Relaxed structures from a DFT study of interstitial Al in Si (Fd-3m)

They can include metastable forms, forms that only their symmetry keeps from distorting, and reference structures, such as a clean host or a free molecule. Many lattices were held, and may come from another functional. Learned potentials proposed many of the starting structures, and made any amorphous part.

A supercell with the defect (1 Al and 216 Si atoms, charge +1), relaxed in r2SCAN:
217
Lattice="16.3327 0 0 0 0 16.3327 0 -16.3327 0" pbc="T T T"
Si 6.126 -15.65 0.682
Si 11.566 -15.647 0.684
Si 3.415 -12.918 0.685
Si 8.846 -12.929 0.681
Si 14.295 -12.922 0.685
Si 0.683 -10.207 0.682
Si 6.125 -10.208 0.683
Si 11.567 -10.21 0.682
Si 3.404 -7.487 0.681
Si 8.835 -7.498 0.685
Si 14.288 -7.494 0.683
Si 0.686 -4.767 0.684
Si 6.123 -4.765 0.682
Si 11.5 -4.832 0.749
Si 3.411 -2.038 0.685
Si 8.839 -2.044 0.683
Si 14.294 -2.039 0.721
Si 0.755 -15.579 0.765
Si 4.768 -14.289 2.043
Si 10.205 -14.287 2.045
Si 2.044 -11.565 2.043
Si 7.486 -11.568 2.042
Si 12.929 -11.567 2.045
Si 10.207 -8.85 2.043
Si 4.764 -8.847 2.042
Si 15.655 -8.848 2.045
Si 2.046 -6.128 2.045
Si 7.483 -6.126 2.043
Si 4.766 -3.403 2.045
Si 7.484 -0.678 2.044
Si 15.648 -14.264 2.069
Si 12.937 -6.147 2.064
Si 10.185 -3.395 2.064
Si 15.666 -3.411 2.057
Si 2.069 -0.685 2.069
Si 12.922 -0.667 2.057
Si 8.846 -15.652 3.404
Si 3.417 -15.647 3.416
Si 14.294 -15.647 3.411
Si 0.686 -12.916 3.416
Si 6.126 -12.929 3.404
Si 11.568 -12.929 3.404
Si 3.404 -10.207 3.404
Si 8.845 -10.209 3.404
Si 14.291 -10.208 3.405
Si 0.681 -7.487 3.404
Si 6.123 -7.488 3.404
Si 11.564 -7.498 3.415
Si 3.404 -4.764 3.404
Si 8.835 -4.769 3.415
Si 14.288 -4.766 3.41
Si 0.685 -2.039 3.412
Si 6.125 -2.042 3.405
Si 11.567 -2.044 3.41
Si 2.044 -14.289 4.767
Si 7.485 -14.29 4.764
Si 12.929 -14.286 4.766
Si 4.764 -11.568 4.764
Si 10.207 -11.568 4.763
Si 15.654 -11.562 4.769
Si 12.931 -8.852 4.769
Si 2.043 -8.847 4.764
Si 7.486 -8.847 4.764
Si 4.765 -6.126 4.764
Si 10.207 -6.126 4.767
Si 15.655 -6.127 4.765
Si 2.046 -3.404 4.766
Si 7.481 -3.401 4.769
Si 12.93 -3.403 4.767
Si 4.77 -0.679 4.769
Si 10.205 -0.678 4.765
Si 15.654 -0.679 4.767
Si 0.682 -15.651 6.127
Si 6.124 -15.651 6.125
Si 11.567 -15.65 6.124
Si 3.404 -12.929 6.127
Si 8.845 -12.929 6.123
Si 14.291 -12.927 6.125
Si 0.682 -10.208 6.125
Si 6.124 -10.208 6.125
Si 11.566 -10.208 6.125
Si 3.404 -7.488 6.123
Si 8.845 -7.488 6.126
Si 14.291 -7.488 6.125
Si 0.683 -4.765 6.124
Si 6.125 -4.767 6.125
Si 11.567 -4.765 6.126
Si 3.405 -2.042 6.125
Si 8.844 -2.042 6.125
Si 14.291 -2.041 6.125
Si 4.765 -14.29 7.485
Si 10.206 -14.288 7.482
Si 15.654 -14.288 7.484
Si 2.043 -11.568 7.485
Si 7.486 -11.568 7.485
Si 12.931 -11.563 7.48
Si 15.654 -8.853 7.479
Si 4.764 -8.847 7.485
Si 10.207 -8.847 7.485
Si 2.044 -6.127 7.482
Si 7.486 -6.126 7.485
Si 12.929 -6.128 7.483
Si 4.769 -3.402 7.48
Si 10.204 -3.403 7.483
Si 15.654 -3.403 7.482
Si 2.045 -0.679 7.484
Si 7.48 -0.679 7.479
Si 12.929 -0.679 7.482
Si 3.404 -15.652 8.846
Si 8.833 -15.647 8.833
Si 14.287 -15.649 8.841
Si 0.681 -12.929 8.846
Si 6.123 -12.929 8.846
Si 11.564 -12.918 8.835
Si 3.404 -10.21 8.846
Si 8.845 -10.206 8.845
Si 14.291 -10.208 8.844
Si 0.686 -7.5 8.833
Si 6.126 -7.487 8.845
Si 11.568 -7.487 8.846
Si 3.415 -4.768 8.835
Si 8.845 -4.764 8.846
Si 14.295 -4.768 8.838
Si 0.684 -2.046 8.841
Si 6.124 -2.042 8.844
Si 11.564 -2.038 8.838
Si 2.046 -14.287 10.204
Si 7.482 -14.289 10.206
Si 12.934 -14.269 10.185
Si 4.765 -11.568 10.207
Si 10.206 -11.565 10.205
Si 15.654 -11.567 10.204
Si 2.044 -8.851 10.206
Si 7.485 -8.847 10.206
Si 12.929 -8.849 10.203
Si 15.648 -6.152 10.18
Si 4.768 -6.126 10.205
Si 10.205 -6.128 10.204
Si 2.064 -3.399 10.185
Si 7.484 -3.404 10.203
Si 12.92 -3.413 10.189
Si 4.766 -0.679 10.204
Si 10.181 -0.685 10.18
Si 15.663 -0.67 10.194
Si 11.485 -15.579 11.495
Si 0.755 -4.848 11.495
Si 14.29 -2.043 11.532
Si 6.123 -15.651 11.568
Si 0.684 -15.649 11.565
Si 3.404 -12.929 11.569
Si 8.833 -12.916 11.564
Si 14.287 -12.924 11.566
Si 0.682 -10.21 11.568
Si 6.124 -10.208 11.568
Si 11.567 -10.207 11.567
Si 3.417 -7.5 11.564
Si 8.845 -7.487 11.568
Si 14.294 -7.495 11.564
Si 6.126 -4.765 11.567
Si 11.566 -4.767 11.564
Si 3.409 -2.046 11.566
Si 8.838 -2.039 11.564
Si 4.766 -14.288 12.928
Si 10.181 -14.264 12.934
Si 15.663 -14.277 12.919
Si 2.045 -11.567 12.928
Si 7.48 -11.562 12.929
Si 12.929 -11.565 12.928
Si 4.77 -8.853 12.929
Si 15.654 -8.85 12.929
Si 10.205 -8.849 12.927
Si 2.069 -6.152 12.934
Si 7.484 -6.127 12.927
Si 12.922 -6.141 12.917
Si 15.726 -3.475 12.857
Si 4.768 -3.403 12.928
Si 10.192 -3.411 12.917
Si 2.056 -0.67 12.919
Si 7.483 -0.679 12.929
Si 12.858 -0.607 12.857
Si 3.409 -15.649 14.295
Si 8.838 -15.647 14.288
Si 14.29 -15.616 14.292
Si 0.684 -12.924 14.295
Si 6.124 -12.927 14.292
Si 11.564 -12.922 14.287
Si 3.405 -10.208 14.292
Si 8.844 -10.208 14.292
Si 14.291 -10.209 14.291
Si 0.685 -7.495 14.288
Si 6.125 -7.488 14.292
Si 11.567 -7.494 14.294
Si 3.411 -4.768 14.288
Si 8.839 -4.766 14.294
Si 14.293 -4.805 14.289
Si 0.717 -2.043 14.292
Si 6.124 -2.041 14.291
Si 11.528 -2.039 14.289
Al 14.297 -2.037 14.285
Si 2.064 -14.269 15.648
Si 10.186 -6.147 15.645
Si 7.484 -14.286 15.653
Si 12.92 -14.273 15.662
Si 4.769 -11.563 15.651
Si 10.204 -11.567 15.653
Si 15.654 -11.565 15.653
Si 7.481 -8.852 15.651
Si 12.93 -8.851 15.653
Si 2.046 -8.849 15.653
Si 4.766 -6.128 15.653
Si 15.666 -6.141 15.661
Si 12.863 -3.47 15.719
Si 2.06 -3.413 15.662
Si 7.482 -3.403 15.653
Si 4.768 -0.679 15.653
Si 10.192 -0.667 15.661
Si 15.726 -0.607 15.724
